Relaxed surfaces of CsZn12LiAl2 (Cm)

Miller indices refer to the conventional cell with roughly a = 12.3 Å, b = 7.1 Å, c = 6.5 Å, beta = 90.2°. A slab's termination, or an adsorbate's site, needn't be the most stable one. Unless it was free, the lattice is the bulk crystal's, which may come from another functional.

A (11-1) slab (6 Al, 3 Cs, 3 Li and 36 Zn atoms), relaxed in r2SCAN+rVV10 with the first 16 atoms held:
48
Lattice="7.1052 0 0 3.3875 8.8243 0 0 0 29.2166" pbc="T T F"
Zn 6.903 8.749 12.651
Al 3.456 2.572 13.007
Zn 4.708 7.525 13.217
Li 9.131 7.499 13.155
Zn 3.427 5.152 13.307
Zn 1.252 1.296 13.56
Zn 5.638 1.303 13.565
Zn 6.917 6.905 14.369
Zn 2.097 3.531 15.02
Zn 4.804 3.514 15.018
Zn 3.296 8.491 15.274
Zn 4.702 6.12 15.4
Zn 9.097 6.14 15.376
Al 7.016 2.254 15.557
Zn 6.921 4.894 15.966
Cs 3.467 0.323 16.566
Li 2.264 2.924 8.3
Zn 6.95 4.272 8.474
Al 6.961 6.84 8.47
Zn 3.813 0.583 8.767
Zn 4.88 2.876 8.84
Zn 4.846 5.459 9.234
Zn 9.012 5.497 9.31
Zn 7.12 1.987 9.56
Zn 8.346 7.733 10.541
Zn 5.615 7.786 10.498
Zn 2.165 1.605 10.837
Zn 3.388 3.886 10.762
Zn 4.923 1.524 11.029
Al 3.446 6.504 11.12
Zn 7.114 0.311 11.478
Cs 6.98 4.466 12.153
Zn 3.411 4.481 17.129
Al 3.284 7.123 17.49
Li 5.635 3.249 17.638
Zn 7.009 0.878 17.743
Zn 1.245 3.244 17.652
Zn 8.193 5.843 18.082
Zn 5.501 5.911 18.058
Zn 3.432 2.844 19.059
Zn 4.734 8.156 19.39
Zn 8.927 8.179 19.376
Zn 1.165 1.868 19.845
Zn 5.66 1.876 19.841
Zn 6.943 4.154 19.875
Al 6.845 6.765 20.14
Zn 3.423 0.58 20.24
Cs 3.348 5.291 21.475

A (51-1) slab (10 Al, 5 Cs, 5 Li and 60 Zn atoms), relaxed in r2SCAN+rVV10 with the first 26 atoms held:
80
Lattice="9.5755 0 0 3.8431 13.2909 0 0 0 26.7601" pbc="T T F"
Zn 8.867 5.224 11.475
Zn 3.139 6.398 11.504
Zn 7.135 7.424 11.452
Zn 7.249 1.132 11.644
Al 4.301 10.945 11.566
Zn 4.517 0.77 11.803
Zn 1.71 4.294 11.854
Zn 0.114 0.195 11.977
Zn 6.764 9.984 11.956
Cs 10.624 8.475 12.585
Zn 7.805 3.372 13.158
Zn 4.994 6.893 13.208
Zn 3.4 2.796 13.332
Zn 10.02 12.561 13.298
Li 10.268 2.413 13.474
Al 7.464 5.924 13.535
Zn 12.465 11.643 13.649
Zn 4.622 9.443 13.672
Zn 8.469 10.617 13.701
Al 5.788 1.873 13.764
Zn 3.003 5.351 13.842
Zn 9.847 4.988 14
Zn 7.04 8.513 14.052
Zn 8.251 0.912 14.153
Zn 5.444 4.414 14.175
Cs 6.378 12.694 14.783
Cs 4.068 13.145 7.681
Li 3.5 7.383 8.811
Zn 7.799 11.886 8.896
Zn 9.069 4.13 8.961
Zn 6.247 7.863 9.069
Al 10.278 10.914 9.055
Zn 7.64 2.039 9.185
Al 8.494 6.652 9.236
Zn 10.552 8.301 9.155
Zn 3.489 1.042 9.304
Zn 1.81 3.159 9.295
Zn 5.807 10.317 9.425
Zn 5.936 0.236 9.477
Zn 8.251 9.369 9.598
Zn 10.958 5.756 9.716
Zn 2.951 9.886 9.683
Cs 5.337 4.232 10.11
Zn 4.654 8.35 11.018
Zn 6.296 12.442 10.989
Zn 9.251 2.649 11.075
Zn 11.494 11.926 11.115
Li 8.848 11.49 11.298
Al 2.136 1.692 11.393
Zn 3.608 7.567 15.445
Zn 1.955 3.435 15.542
Zn 8.709 7.005 15.556
Li 6.096 6.587 15.719
Al 3.165 10.119 15.733
Zn 10.196 11.142 15.654
Zn 6.028 0.416 15.893
Zn 4.39 2.521 15.894
Al 11.112 6.095 15.934
Zn 9.856 1.633 15.989
Zn 8.22 9.531 15.982
Zn 3.977 5.085 16.222
Zn 12.333 12.669 16.177
Zn 5.553 9.104 16.323
Zn 10.793 8.656 16.439
Zn 4.677 11.253 17.485
Cs 7.789 3.731 17.638
Zn 2.053 2.09 17.927
Zn 7.3 7.624 17.892
Zn 8.969 11.84 18.048
Al 4.72 1.189 18.134
Zn 1.799 4.703 18.076
Zn 5.212 6.172 18.109
Zn 9.803 6.853 18.071
Zn 0.134 0.293 18.212
Al 6.919 10.249 18.205
Zn 7.141 0.124 18.32
Li 11.578 10.718 18.331
Zn 6.509 12.862 18.309
Zn 4.088 3.696 18.366
Zn 9.278 9.29 18.435

A (110) slab (8 Al, 4 Cs, 4 Li and 48 Zn atoms), relaxed in r2SCAN+rVV10 with the first 20 atoms held:
64
Lattice="7.1052 0 0 -0.2523 12.7494 0 0 0 28.7305" pbc="T T F"
Al 6.942 5.577 12.293
Al 6.816 11.951 12.293
Li 1.235 3.439 13.082
Zn 5.659 3.377 13.108
Li 1.109 9.814 13.082
Zn 5.533 9.751 13.108
Zn 7.07 1.247 13.902
Zn 6.944 7.622 13.902
Zn 3.45 3.013 14.365
Cs 3.386 6.249 14.365
Zn 3.324 9.388 14.365
Cs 3.259 12.624 14.365
Zn 6.94 5.009 14.833
Zn 6.813 11.384 14.833
Zn 1.27 2.856 15.62
Zn 1.144 9.23 15.62
Zn 5.664 2.854 15.651
Zn 5.538 9.228 15.651
Al 7.036 0.687 16.424
Al 6.91 7.062 16.424
Cs 6.84 12.603 7.979
Zn 6.901 8.499 8.473
Zn 3.458 4.855 8.83
Zn 3.309 11.234 8.839
Zn 1.997 9.2 9.334
Zn 4.717 9.239 9.363
Zn 4.82 2.896 9.541
Zn 2.155 2.878 9.591
Al 3.525 0.712 10.026
Al 3.404 7.119 10.032
Zn 7.016 3.422 10.622
Zn 6.885 9.794 10.761
Zn 1.967 5.084 10.942
Zn 4.785 5.052 11.044
Zn 1.876 11.377 10.988
Zn 4.664 11.371 11.033
Zn 1.356 1.228 11.448
Zn 5.721 1.255 11.441
Zn 1.197 7.631 11.392
Zn 5.581 7.634 11.472
Zn 3.334 9.187 11.826
Zn 3.472 2.839 11.901
Zn 3.472 3.399 16.938
Zn 3.359 9.719 16.968
Zn 1.042 4.94 17.212
Zn 5.447 11.288 17.236
Zn 5.457 5.021 17.277
Zn 4.755 1.174 17.438
Zn 1.023 11.369 17.39
Zn 2.25 1.177 17.495
Zn 1.974 7.524 17.685
Zn 4.798 7.602 17.864
Zn 6.914 9.152 18.075
Zn 6.602 2.786 18.205
Al 3.27 5.406 18.709
Al 3.243 11.971 18.726
Zn 1.799 3.325 19.031
Zn 2.021 9.716 19.265
Zn 5.932 0.019 19.421
Zn 1.02 0.915 19.687
Li 4.831 9.941 19.694
Li 3.945 2.078 19.765
Zn 3.324 7.704 19.906
Cs 6.949 6.191 20.698

A (001) slab (8 Al, 4 Cs, 4 Li and 48 Zn atoms), relaxed in r2SCAN+rVV10 with the first 18 atoms held:
64
Lattice="7.1052 0 0 -0.0779 12.3512 0 0 0 29.1285" pbc="T T F"
Zn 3.422 0.407 13.197
Zn 2.046 2.773 13.197
Zn 4.766 2.772 13.189
Zn 6.936 6.583 13.197
Zn 1.174 8.947 13.189
Zn 5.56 8.949 13.197
Al 6.97 4.054 13.728
Al 3.379 10.229 13.728
Cs 3.389 6.103 14.564
Cs 6.903 12.279 14.564
Al 3.424 1.992 15.261
Al 6.938 8.167 15.261
Zn 1.213 3.253 15.799
Zn 5.61 3.263 15.813
Zn 6.94 5.621 15.799
Zn 2.019 9.438 15.813
Zn 4.726 9.428 15.799
Zn 3.349 11.797 15.799
Cs 0.03 0.016 7.574
Al 3.652 2.091 8.801
Al 0.058 8.312 8.803
Zn 1.354 3.38 9.347
Zn 5.843 3.397 9.31
Zn 0.032 5.693 9.332
Zn 2.251 9.561 9.317
Zn 4.875 9.56 9.357
Zn 3.522 11.838 9.366
Li 2.133 1.243 10.896
Li 5.651 7.408 10.871
Zn 3.468 3.565 11.031
Zn 3.418 6.114 11.04
Zn 4.815 1.226 11.055
Zn 1.227 7.422 11.05
Zn 6.972 9.749 11.062
Zn 6.944 12.301 11.202
Zn 7.014 2.468 11.591
Zn 1.223 4.843 11.586
Zn 5.608 4.881 11.591
Zn 3.436 8.627 11.586
Zn 4.738 11.019 11.6
Zn 2.029 11.06 11.584
Zn 4.772 1.149 17.421
Li 2.028 1.171 17.402
Zn 3.352 3.559 17.411
Zn 1.172 7.327 17.404
Li 5.576 7.372 17.436
Zn 6.878 9.762 17.42
Zn 6.917 2.446 17.993
Zn 1.115 4.796 17.954
Zn 5.541 4.814 17.98
Zn 3.362 6.085 18.005
Zn 3.338 8.615 17.957
Zn 1.957 10.972 17.987
Zn 4.644 10.963 17.953
Zn 6.883 12.271 18.255
Zn 4.634 2.71 19.581
Zn 2.009 2.753 19.65
Zn 1.078 8.857 19.562
Zn 5.537 8.944 19.65
Zn 3.406 0.366 19.653
Zn 6.924 6.572 19.657
Al 6.862 4.006 20.216
Al 3.279 10.147 20.209
Cs 3.378 6.088 21.493

A (131) slab (10 Al, 5 Cs, 5 Li and 60 Zn atoms), relaxed in r2SCAN+rVV10 with the first 27 atoms held:
80
Lattice="9.4522 0 0 -3.5864 13.5008 0 0 0 26.765" pbc="T T F"
Zn 5.175 8.185 11.428
Zn 3.41 6.046 11.481
Zn -0.513 7.043 11.494
Al 0.566 2.422 11.555
Zn 3.626 12.372 11.584
Li -1.861 9.237 11.808
Zn 0.963 12.721 11.756
Zn 3.017 3.411 11.951
Zn -3.428 13.383 12
Cs 6.868 4.945 12.574
Zn 4.207 10.095 13.104
Zn 1.363 6.532 13.171
Zn 6.26 0.76 13.28
Zn -0.172 10.75 13.343
Al 3.794 7.579 13.548
Zn -2.847 11.068 13.503
Zn 0.969 3.924 13.62
Zn 8.656 1.785 13.672
Zn 4.733 2.781 13.686
Al 2.225 11.662 13.747
Zn -0.58 8.111 13.776
Zn 6.209 8.46 13.947
Li 3.385 4.976 14
Zn 4.676 12.651 14.143
Zn 1.818 9.121 14.191
Cs 2.662 0.684 14.765
Zn 0.001 5.834 15.296
Cs 0.204 0.247 7.647
Zn 3.932 1.551 8.852
Zn 2.325 5.679 9.007
Zn 5.423 9.258 8.971
Al 6.322 2.562 9.117
Zn 6.768 5.137 9.054
Zn -0.226 5.935 9.16
Al 4.73 6.788 9.234
Zn 4.046 11.341 9.236
Zn -0.244 12.555 9.188
Zn -1.838 10.394 9.288
Li 2.344 13.36 9.295
Zn 1.962 3.093 9.393
Zn -0.744 3.462 9.614
Zn 4.345 4.148 9.608
Zn 7.332 7.669 9.556
Cs 1.623 9.228 9.997
Zn 2.524 0.892 10.972
Zn 7.614 1.462 11.084
Zn 5.628 10.817 11.107
Zn 0.996 4.989 11.185
Zn 5.003 1.84 11.319
Al -1.44 11.859 11.39
Zn 6.546 2.266 15.388
Zn -1.542 10.03 15.478
Zn 5.037 6.48 15.564
Al -0.411 3.313 15.731
Zn 2.408 6.87 15.679
Zn 2.475 13.185 15.822
Zn 4.595 3.84 15.938
Al -1.97 7.417 15.918
Zn -3.118 11.947 15.946
Zn 0.842 11.049 15.956
Li 8.557 0.728 16.167
Zn 1.975 4.324 16.232
Zn 7.116 4.858 16.372
Zn 0.451 8.481 16.355
Cs 4.197 9.82 17.442
Zn 5.211 1.621 17.669
Zn 0.896 2.289 17.682
Zn 3.721 5.856 17.846
Zn -1.265 11.468 17.779
Zn 7.599 2.625 17.89
Zn -1.742 8.917 18.016
Zn 6.186 6.706 18.066
Al 1.23 12.54 18.071
Zn -3.244 13.265 18.112
Zn 2.782 0.63 18.238
Al 3.257 3.259 18.179
Zn 1.633 7.215 18.153
Zn 7.243 0.017 18.325
Zn 5.676 4.2 18.411
Li 0.613 9.8 18.871

A (421) slab (10 Al, 5 Cs, 5 Li and 60 Zn atoms), relaxed in r2SCAN+rVV10 with the first 26 atoms held:
80
Lattice="9.64 0 0 3.667 13.3406 0 0 0 26.6889" pbc="T T F"
Al 9.098 2.463 11.528
Zn 6.168 6.017 11.468
Zn 10.2 7.025 11.469
Zn 5.976 12.288 11.561
Zn 8.742 12.683 11.704
Zn 11.616 9.144 11.781
Zn 6.636 3.457 11.881
Zn 13.13 13.271 11.974
Cs 2.682 4.975 12.54
Li 8.257 6.604 13.136
Zn 5.458 10.108 13.051
Zn 3.339 0.897 13.254
Zn 9.84 10.689 13.334
Al 5.794 7.571 13.521
Zn 12.632 11.067 13.451
Zn 0.838 1.852 13.642
Zn 4.87 2.86 13.644
Zn 8.754 4.023 13.56
Zn 10.286 8.123 13.736
Al 7.435 11.638 13.703
Zn 3.412 8.518 13.879
Zn 6.286 4.979 13.956
Zn 7.8 9.106 14.149
Zn 4.973 12.633 14.056
Cs 6.992 0.81 14.715
Zn 9.768 5.943 15.226
Cs 9.574 0.22 7.751
Li 5.63 1.602 8.401
Zn 4.213 9.276 8.934
Zn 2.773 5.126 9.015
Zn 7.24 5.631 9.013
Al 3.145 2.503 9.125
Zn 9.914 5.966 9.139
Al 4.851 6.743 9.199
Zn 5.689 11.31 9.241
Zn 9.799 12.364 9.219
Zn 11.528 10.273 9.292
Zn 7.647 3.13 9.391
Zn 7.351 13.259 9.445
Zn 2.249 7.681 9.484
Zn 5.184 4.095 9.577
Zn 10.473 3.512 9.666
Cs 8.025 9.176 10.008
Zn 7.123 0.961 10.739
Li 3.935 10.798 11.025
Zn 8.677 5.036 11.125
Zn 1.885 1.504 11.152
Zn 4.648 1.913 11.211
Zn 4.448 8.149 11.381
Al 11.118 11.746 11.381
Li 3.033 2.405 15.422
Zn 4.538 6.536 15.522
Zn 11.313 10.135 15.548
Al 10.097 3.386 15.714
Zn 7.226 6.902 15.652
Zn 7.226 13.139 15.818
Zn 5.039 3.97 15.892
Al 2.118 7.48 15.862
Zn 8.841 11.044 15.868
Zn 1.082 0.804 16.017
Zn 12.894 12.04 15.973
Zn 7.716 4.415 16.12
Zn 9.277 8.45 16.133
Zn 2.4 4.918 16.352
Cs 5.377 9.88 17.405
Zn 8.745 2.593 17.724
Zn 4.428 1.761 17.754
Zn 5.906 6 17.793
Zn 1.876 2.695 17.878
Zn 3.377 6.718 18.024
Zn 9.465 0.207 18.101
Al 6.352 3.424 18.124
Zn 7.891 7.583 18.117
Zn 11.32 8.708 18.101
Li 11.192 11.52 18.114
Al 8.497 12.465 18.091
Zn 2.436 0.201 18.202
Zn 6.887 0.831 18.278
Zn 3.906 4.261 18.325
Zn 9.146 9.89 18.288

A (001) slab (4 Al, 2 Cs, 2 Li and 24 Zn atoms), relaxed in r2SCAN+rVV10 with the first 9 atoms held:
32
Lattice="7.1052 0 0 -3.5136 6.1756 0 0 0 28.2927" pbc="T T F"
Zn 3.683 0.407 13.197
Zn 2.34 2.772 13.189
Zn 5.059 2.773 13.197
Al 0.135 4.054 13.728
Cs -3.389 6.103 14.564
Al 3.681 1.992 15.261
Zn -1.213 3.253 15.799
Zn 1.495 3.263 15.813
Zn 0.165 5.621 15.799
Cs 7.094 0.007 7.698
Al 3.486 2.105 8.793
Zn 1.279 3.388 9.307
Zn -1.33 3.366 9.367
Zn 0.009 5.667 9.367
Li 4.966 1.244 10.914
Zn 2.287 1.238 11.035
Zn 3.646 3.576 11.035
Zn -3.435 6.13 11.268
Zn 0.082 2.475 11.568
Zn -1.222 4.843 11.589
Zn 1.48 4.881 11.568
Zn 2.325 1.137 17.399
Li 5.068 1.185 17.411
Zn 3.753 3.592 17.399
Zn 0.188 2.441 17.971
Zn -1.123 4.785 17.952
Zn 1.563 4.805 17.971
Zn -3.37 6.092 18.244
Zn 2.46 2.701 19.549
Zn 3.711 0.374 19.661
Zn 5.102 2.765 19.661
Al 0.258 3.982 20.211

A (131) slab (10 Al, 5 Cs, 5 Li and 60 Zn atoms), relaxed in r2SCAN+rVV10 with the first 27 atoms held:
80
Lattice="9.4522 0 0 -3.5864 13.5008 0 0 0 26.808" pbc="T T F"
Zn 1.818 9.121 11.469
Cs 2.662 0.684 12.043
Zn 6.609 2.27 12.64
Zn 0.001 5.834 12.574
Zn -1.533 10 12.749
Zn 5.074 6.488 12.812
Al -0.412 3.318 13.018
Zn 2.399 6.807 12.973
Zn 0.863 11.025 13.142
Zn 2.628 13.163 13.089
Zn 4.666 3.85 13.245
Al 7.472 7.401 13.216
Zn -3.06 12.021 13.155
Zn 2.003 4.199 13.417
Li 8.631 0.715 13.469
Zn 0.47 8.39 13.612
Zn 7.064 4.86 13.661
Cs 4.322 9.923 14.235
Zn 5.247 1.573 14.765
Zn -1.184 11.51 14.832
Zn 3.714 5.739 14.941
Zn 0.868 2.227 15.004
Zn 7.645 2.546 15.164
Al 1.247 12.557 15.209
Zn 6.109 6.763 15.333
Zn 2.187 7.76 15.347
Zn -1.578 8.902 15.281
Zn 5.617 10.803 8.305
Zn 7.592 1.396 8.433
Zn 1.275 4.964 8.441
Zn 2.603 0.865 8.49
Zn 5.069 1.62 8.597
Al 0.56 2.517 8.648
Zn 0.165 7.223 8.571
Zn 4.887 8.361 8.574
Li -1.818 9.068 8.568
Al -1.467 11.807 8.596
Zn 3.412 6.168 8.733
Zn 3.62 12.304 8.833
Zn 3.183 3.379 8.987
Zn -3.436 13.393 9
Zn 0.928 12.657 9.071
Cs 6.961 5.055 9.274
Zn 4.204 10.137 10.424
Zn -0.165 10.676 10.526
Zn 1.43 6.51 10.608
Zn 6.292 0.716 10.659
Zn -2.762 11.072 10.786
Zn 8.718 1.796 10.903
Zn 4.866 2.838 10.863
Zn 0.957 3.869 10.875
Al 3.82 7.6 10.86
Zn -0.624 8.085 10.906
Al 2.238 11.645 11.021
Li 3.436 4.917 11.206
Zn 6.265 8.481 11.168
Zn 4.756 12.688 11.351
Al 3.287 3.157 15.394
Zn -3.178 13.075 15.404
Li 0.824 9.977 15.621
Zn 7.246 0 15.653
Zn 2.891 0.595 15.789
Zn 5.713 4.191 15.822
Cs 0.089 5.622 16.793
Zn -2.567 10.856 17.115
Zn 4.011 7.199 17.199
Zn 2.56 11.506 17.152
Zn 8.987 1.573 17.296
Zn -0.178 11.819 17.348
Zn 1.955 2.458 17.511
Zn 3.56 4.642 17.504
Al 6.5 8.274 17.457
Zn 7.179 3.251 17.604
Zn 2.043 8.989 17.559
Zn 4.47 9.862 17.68
Al 4.92 12.491 17.653
Zn -0.52 9.222 17.758
Zn -2.093 13.427 17.863
Li 5.917 5.604 18.284
Cs 5.073 1.107 19.178

A (111) slab (6 Al, 3 Cs, 3 Li and 36 Zn atoms), relaxed in r2SCAN+rVV10 with the first 18 atoms held:
48
Lattice="7.1052 0 0 3.4654 8.9264 0 0 0 29.3357" pbc="T T F"
Zn 3.542 8.211 12.326
Cs 3.59 4.285 12.6
Zn 3.65 0.417 12.778
Zn 7.144 3.066 13.12
Zn 5.805 7.258 13.668
Zn 8.524 7.253 13.675
Zn 5.868 0.943 14.021
Zn 1.474 0.967 14.042
Al 7.146 5.233 14.561
Zn 3.654 1.948 14.838
Al 3.6 7.771 14.961
Li 1.439 3.144 15.471
Zn 5.863 3.081 15.495
Zn 2.253 5.731 15.839
Zn 4.96 5.729 15.855
Zn 7.274 0.994 16.395
Zn 3.668 3.608 16.736
Cs 7.181 8.609 17.01
Cs 7.189 0.239 7.847
Zn 3.608 4.93 8.49
Zn 7.138 7.526 8.886
Zn 2.325 3.022 9.503
Zn 4.889 3.05 9.534
Zn 5.834 5.504 9.471
Zn 8.493 5.485 9.459
Al 3.594 0.859 10.036
Zn 3.577 6.662 10.29
Al 7.166 3.444 10.523
Zn 5.725 7.681 11.127
Li 8.484 7.745 11.081
Zn 1.403 1.366 11.415
Zn 5.788 1.391 11.414
Zn 7.151 5.618 11.959
Zn 7.305 4.811 17.184
Zn 3.635 7.433 17.547
Zn 5.966 2.687 18.08
Zn 1.555 2.796 18.172
Zn 5.088 5.261 18.326
Zn 2.385 5.425 18.563
Al 7.317 0.63 19.049
Al 3.794 3.343 19.406
Zn 7.176 6.027 19.494
Zn 4.951 1.068 19.974
Zn 4.573 6.892 20.137
Zn 9.238 7.535 20.149
Zn 2.37 1.405 20.162
Zn 6.743 8.131 20.743
Li 4.067 8.851 21.715

A (011) slab (10 Al, 5 Cs, 5 Li and 60 Zn atoms), relaxed in r2SCAN+rVV10 with the first 32 atoms held:
80
Lattice="9.5755 0 0 0.1872 12.2826 0 0 0 29.1779" pbc="T T F"
Cs 4.281 0.078 12.257
Zn 6.176 3.365 12.267
Zn 9.195 6.221 12.294
Zn 9.331 8.78 12.402
Zn 1.771 2.952 12.704
Al 4.87 8.249 12.777
Zn 7.866 1.374 12.946
Zn 5.199 5.716 13.189
Zn 8.328 11.123 13.326
Zn 7.34 7.524 13.499
Zn 0.708 0.618 13.609
Zn 7.644 4.991 13.854
Al 1.216 10.346 14.012
Zn 4.132 3.396 14.091
Li 6.311 9.845 14.365
Zn 9.304 2.983 14.527
Cs 1.71 6.26 14.635
Zn 3.605 9.547 14.645
Zn 6.437 0.12 14.672
Zn 6.572 2.68 14.78
Zn 8.775 9.134 15.082
Al 2.111 2.149 15.155
Zn 5.295 7.556 15.324
Zn 2.627 11.897 15.567
Zn 5.57 5.023 15.704
Zn 4.582 1.424 15.877
Zn 7.712 6.8 15.987
Zn 5.072 11.173 16.232
Al 8.033 4.245 16.39
Zn 1.561 9.578 16.469
Li 3.553 3.745 16.743
Zn 6.733 9.165 16.905
Zn 3.712 1.173 8.597
Zn 4.257 11.046 8.878
Zn 6.036 0.415 9.162
Al 6.647 10.18 9.158
Cs 6.871 6.124 9.344
Li 2.116 9.462 9.295
Zn 9.609 3.321 9.574
Zn 2.024 12.219 9.568
Zn 8.947 9.345 9.868
Zn 2.364 2.703 10.002
Zn 5.012 2.7 10.028
Al 7.516 2.119 10.349
Zn 4.603 9.098 10.389
Zn 0.962 7.514 10.568
Zn 8.074 11.807 10.729
Zn 1.405 5.061 10.767
Zn 0.404 1.253 11.172
Zn 3.357 6.826 11.17
Zn 0.908 11.004 11.44
Al 3.774 4.28 11.599
Zn 6.895 9.47 11.684
Li 8.878 3.698 12.012
Zn 2.491 9.113 12.137
Cs 8.659 0.171 16.935
Zn 0.839 3.443 16.933
Zn 4.012 8.82 17.057
Zn 4.015 6.275 17.262
Zn 6.046 3.045 17.483
Al 9.132 8.307 17.599
Zn 2.478 1.425 17.65
Zn 9.513 5.774 17.944
Zn 2.935 11.191 18.053
Zn 4.893 0.784 18.385
Zn 1.958 7.464 18.39
Zn 2.286 4.984 18.614
Zn 8.367 3.588 18.832
Al 5.404 10.44 18.795
Zn 7.876 9.889 19.172
Zn 1.221 2.84 19.434
Zn 3.834 3.106 19.438
Li 1.012 9.671 19.516
Zn 3.455 9.015 19.567
Zn 1.493 0.287 19.755
Zn 6.902 12.238 19.925
Al 6.26 2.449 20
Cs 6.205 6.43 20.017
Zn 8.735 1.674 20.353
Zn 9.191 11.506 20.511

A (201) slab (12 Al, 6 Cs, 6 Li and 72 Zn atoms), relaxed in r2SCAN+rVV10 with the first 34 atoms held:
96
Lattice="9.64 0 0 -4.3456 13.271 0 0 0 29.4977" pbc="T T F"
Cs 5.296 1.733 12.563
Cs -1.697 8.369 12.563
Zn 1.341 3.311 13.06
Zn 3.988 9.946 13.06
Al -1.121 4.293 13.446
Al 1.526 10.929 13.446
Zn 1.691 0.802 13.629
Zn 3.322 4.89 13.629
Zn 4.338 7.437 13.629
Zn -3.671 11.526 13.629
Zn 6.114 5.252 13.789
Zn -0.878 11.888 13.789
Zn 8.863 1.783 13.957
Zn 0.856 5.876 13.957
Zn 1.871 8.419 13.957
Zn 3.504 12.512 13.957
Zn 3.107 2.606 14.782
Zn 5.755 9.242 14.782
Zn 7.139 3.369 15.442
Zn -1.486 5.913 15.442
Zn 0.146 10.004 15.442
Zn 1.162 12.549 15.442
Zn 2.902 6.534 15.624
Zn -4.091 13.169 15.624
Zn 3.021 0.291 15.775
Zn 4.638 4.345 15.775
Zn 5.668 6.927 15.775
Zn -2.354 10.98 15.775
Al 7.513 0.849 15.974
Al 0.52 7.484 15.974
Li 5.05 1.831 16.317
Li -1.943 8.467 16.317
Cs 0.985 3.453 16.935
Cs 3.633 10.088 16.935
Cs -4.098 13.174 7.609
Zn 5.547 1.584 8.821
Zn -1.415 8.299 8.835
Al 3.109 2.553 8.967
Al 5.784 9.273 8.964
Zn 7.646 3.229 9.221
Zn -1.04 5.667 9.246
Zn 0.648 9.886 9.236
Zn 1.643 12.278 9.218
Zn 0.683 3.563 9.299
Zn 3.336 10.198 9.292
Zn 3.639 0.074 9.654
Zn 5.191 3.945 9.75
Zn -1.779 10.716 9.651
Zn 6.328 6.838 9.751
Zn 0.673 7.43 10.031
Zn 7.566 0.819 10.165
Zn 1.819 1.655 11.045
Zn 2.816 4.177 11.008
Zn 4.447 8.298 11.004
Zn 5.479 10.812 11.047
Zn 7.196 4.817 11.305
Zn 0.222 11.452 11.326
Zn -0.728 2.618 11.408
Zn 0.326 5.236 11.395
Zn 1.923 9.247 11.398
Zn 2.977 11.859 11.409
Al 4.829 5.766 11.597
Al -2.16 12.404 11.599
Li 9.361 0.11 11.895
Li 2.366 6.743 11.889
Zn 6.683 5.027 17.476
Zn -0.31 11.663 17.487
Al 4.216 6.012 17.832
Al -2.777 12.641 17.839
Zn 7.05 2.541 17.985
Zn -0.977 6.578 17.985
Zn 0.072 9.172 17.983
Zn 1.678 13.214 17.985
Zn 8.822 0.329 18.11
Zn 1.84 6.97 18.117
Zn 3.551 0.956 18.389
Zn 4.592 3.515 18.426
Zn 6.204 7.564 18.428
Zn -2.423 10.134 18.389
Zn 1.372 10.997 19.427
Zn -1.405 4.411 19.535
Zn 1.129 1.244 19.704
Zn 2.612 4.931 19.694
Zn 3.786 7.904 19.701
Zn 5.254 11.601 19.707
Zn 5.654 1.6 20.088
Zn 8.315 1.931 20.121
Zn 0.367 6.155 20.115
Zn -1.339 8.228 20.082
Zn 1.314 8.564 20.144
Zn 2.998 12.806 20.148
Al 5.911 9.194 20.448
Al 3.258 2.54 20.452
Li 0.689 3.569 21.125
Li 3.362 10.211 21.124
Cs -1.077 11.969 21.741

A (311) slab (8 Al, 4 Cs, 4 Li and 48 Zn atoms), relaxed in r2SCAN+rVV10 with the first 24 atoms held:
64
Lattice="9.5755 0 0 1.6741 9.4935 0 0 0 28.0884" pbc="T T F"
Zn 5.867 8.088 11.69
Zn 5.631 0.88 11.848
Zn 0.459 0.825 12.446
Zn 1.897 3.075 12.613
Zn 1.993 5.893 12.587
Al 3.404 8.086 12.727
Zn 3.19 0.835 12.841
Cs 5.481 4.447 13.132
Li 7.884 8.15 13.336
Al 7.651 0.903 13.488
Zn 9.054 3.075 13.618
Zn 9.123 5.872 13.569
Zn 10.591 8.137 13.745
Zn 5.421 8.08 14.344
Zn 5.181 0.839 14.508
Zn 3.326 2.605 14.693
Zn 1.622 4.46 14.767
Zn 3.059 6.746 14.925
Zn 7.463 6.691 15.522
Zn 7.323 2.265 15.663
Zn 8.901 8.94 15.69
Al 8.734 4.458 15.804
Zn 10.195 6.7 15.918
Cs 1.236 0.819 16.208
Zn 0.946 0.743 8.264
Zn 2.518 6.046 8.33
Zn 3.992 8.097 8.398
Zn 8.579 2.389 8.649
Zn 10.001 4.515 8.726
Zn 6.131 9.492 9.34
Zn 7.496 4.6 9.392
Zn 6.058 6.836 9.399
Al 6.077 2.129 9.465
Zn 4.906 4.482 9.649
Cs 9.721 8.229 9.602
Li 0.956 2.282 10.311
Zn 3.662 2.22 10.548
Al 2.373 4.499 10.46
Zn 3.755 9.481 10.543
Zn 3.734 6.693 10.643
Zn 7.984 2.203 11.266
Zn 9.394 4.459 11.393
Zn 7.644 6.292 11.43
Li 3.59 4.447 16.533
Zn 4.878 2.2 16.629
Al 5.104 6.746 16.58
Zn 6.503 8.938 16.73
Zn 6.374 4.518 16.881
Zn 1.09 4.516 17.472
Zn 2.624 6.752 17.511
Zn 6.97 0.845 17.862
Zn 10.246 8.425 17.902
Zn 8.38 3.119 18.121
Zn 4.776 8.17 18.657
Zn 4.674 5.365 18.823
Al 4.592 0.819 18.933
Zn 5.953 3.084 18.946
Zn 3.377 3.072 18.966
Zn 2.025 0.804 19.686
Al 0.901 3.15 19.677
Zn 2.244 5.344 19.678
Zn 2.439 8.014 19.675
Li 8.79 0.905 19.858
Cs 8.088 6.507 19.947
